Relaxed surfaces of Sn7Te2Sb2 (R-3m)

Miller indices refer to the conventional cell with roughly a = 4.3 Å, c = 59.2 Å. A slab's termination, or an adsorbate's site, needn't be the most stable one. Unless it was free, the lattice is the bulk crystal's, which may come from another functional.

A (0 1 -1 11) slab (8 Sb, 28 Sn and 8 Te atoms), relaxed in PBEsol with the first 22 atoms held:
44
Lattice="4.328 0 0 2.164 24.0821 0 0 0 23.7051" pbc="T T F"
Sb 2.164 10.997 10.244
Sn 4.328 13.149 10.218
Sn 2.164 2.352 10.322
Sn 2.164 6.63 10.252
Sn 4.328 8.896 10.305
Te 2.164 15.428 10.281
Sn 4.328 17.665 10.314
Te 2.164 19.902 10.347
Sb 4.328 0.251 10.383
Sn 4.328 4.618 10.375
Sn 4.328 22.181 10.409
Sn 4.328 4.491 13.33
Sb 4.328 8.858 13.322
Sn 2.164 11.01 13.296
Sn 4.328 0.213 13.4
Sn 2.164 6.757 13.383
Te 4.328 13.289 13.358
Sn 2.164 15.526 13.391
Te 4.328 17.763 13.425
Sn 2.164 2.479 13.453
Sn 2.164 20.042 13.487
Sb 4.328 22.194 13.461
Sb 4.33 13.163 7.176
Te 4.33 17.614 7.224
Sn 2.165 6.745 7.292
Sn 2.162 11.096 7.334
Sn 2.16 15.336 7.339
Te 4.325 22.108 7.291
Sb 2.164 2.445 7.38
Sn 4.329 4.498 7.437
Sn 4.331 8.761 7.351
Sn 2.166 19.839 7.402
Sn 4.332 0.231 7.46
Sn 4.324 8.878 16.245
Sn 4.327 4.61 16.268
Sb 2.164 6.664 16.325
Sn 4.326 13.352 16.303
Sn 4.325 0.347 16.354
Sn 2.163 2.364 16.413
Te 2.167 11.083 16.414
Sn 4.332 17.854 16.366
Sn 4.33 22.095 16.371
Te 2.162 15.577 16.481
Sb 2.162 20.028 16.529

A (0001) slab (4 Sb, 14 Sn and 4 Te atoms), relaxed in PBEsol:
22
Lattice="4.328 0 0 0 7.4964 0 0 0 34.0554" pbc="T T F"
Sn 0 7.417 7.475
Te 0 4.898 8.95
Te 2.164 1.204 9.008
Sn 2.164 6.086 10.687
Sn 0 2.523 11.142
Sb 0 7.378 12.561
Sb 2.164 3.774 12.765
Sn 2.164 1.11 14.204
Sn 0 5.075 14.503
Sn 0 2.4 16.125
Sn 2.164 6.322 16.368
Sn 2.164 3.673 17.688
Sn 0 0.099 17.931
Sn 0 4.92 19.553
Sn 2.164 1.389 19.851
Sb 2.164 6.221 21.29
Sb 0 2.617 21.495
Sn 0 7.472 22.913
Sn 2.164 3.909 23.368
Te 2.164 1.295 25.048
Te 0 5.097 25.106
Sn 0 2.579 26.58

A (01-18) slab (8 Sb, 28 Sn and 8 Te atoms), relaxed in PBEsol with the first 16 atoms held:
44
Lattice="4.328 0 0 0 22.1578 0 0 0 27.3989" pbc="T T F"
Te 0 15.924 11.417
Sn 2.164 13.704 11.695
Te 0 11.484 11.973
Sn 2.164 9.218 12.228
Sb 0 7.091 12.552
Sn 2.164 5.019 12.905
Sn 0 2.767 13.167
Sn 2.164 0.792 13.569
Sn 0 20.698 13.83
Sb 2.164 18.626 14.183
Sn 0 16.499 14.508
Te 2.164 14.233 14.762
Sn 0 12.013 15.04
Te 2.164 9.793 15.318
Sn 0 7.527 15.573
Sb 2.164 5.4 15.898
Sb 2.164 22.056 7.233
Sn 0 1.88 7.383
Te 2.164 17.706 8.046
Sn 0 19.887 7.968
Sn 0 15.421 8.524
Te 2.164 13.242 8.632
Sn 0 10.988 9.071
Sb 2.164 8.842 9.217
Sn 0 6.813 9.636
Sn 2.164 4.528 9.979
Sn 2.164 0.259 10.141
Sn 0 2.566 10.264
Sb 0 20.395 10.864
Sn 2.164 18.26 10.998
Sn 2.164 1.06 16.41
Sn 0 3.346 16.598
Sn 2.164 18.739 17.06
Sn 0 21.188 17.277
Sb 0 16.81 17.552
Sn 2.164 14.613 17.683
Te 0 12.475 18.111
Sn 2.164 10.211 18.227
Te 0 8.06 18.638
Sn 2.164 5.82 18.773
Sn 2.164 1.721 19.291
Sb 0 3.821 19.513
Sn 2.164 19.949 19.721
Sn 0 21.862 20.196

A (01-15) slab (6 Sb, 21 Sn and 6 Te atoms), relaxed in PBEsol with the first 13 atoms held:
33
Lattice="4.328 0 0 2.164 20.7386 0 0 0 26.6183" pbc="T T F"
Sb 2.164 1.872 11.396
Sb 2.164 10.963 11.648
Sn 2.164 20.564 12.06
Sn 4.328 8.975 12.33
Te 4.328 18.368 12.677
Sn 2.164 6.795 12.952
Sn 2.164 16.222 13.309
Sn 4.328 4.911 13.667
Te 4.328 14.077 13.942
Sn 2.164 2.731 14.288
Sn 2.164 11.881 14.558
Sb 4.328 0.743 14.971
Sb 4.328 9.834 15.222
Sn 2.17 4.921 7.43
Sb 4.333 2.944 7.609
Sn 2.166 0.878 8.636
Te 2.165 19.505 9.078
Sn 4.289 7.92 9.576
Sn 4.328 17.367 9.862
Sn 2.126 6.056 10.16
Te 2.162 15.215 10.349
Sn 4.318 3.775 10.421
Sn 4.327 13.047 11.135
Sn 4.329 19.398 15.484
Sn 2.174 7.932 16.198
Te 2.166 17.23 16.27
Sn 4.366 5.651 16.459
Sn 4.328 15.078 16.756
Sn 2.203 3.787 17.043
Te 2.163 12.94 17.541
Sn 4.326 10.829 17.982
Sb 2.159 8.762 19.009
Sn 4.322 6.785 19.188
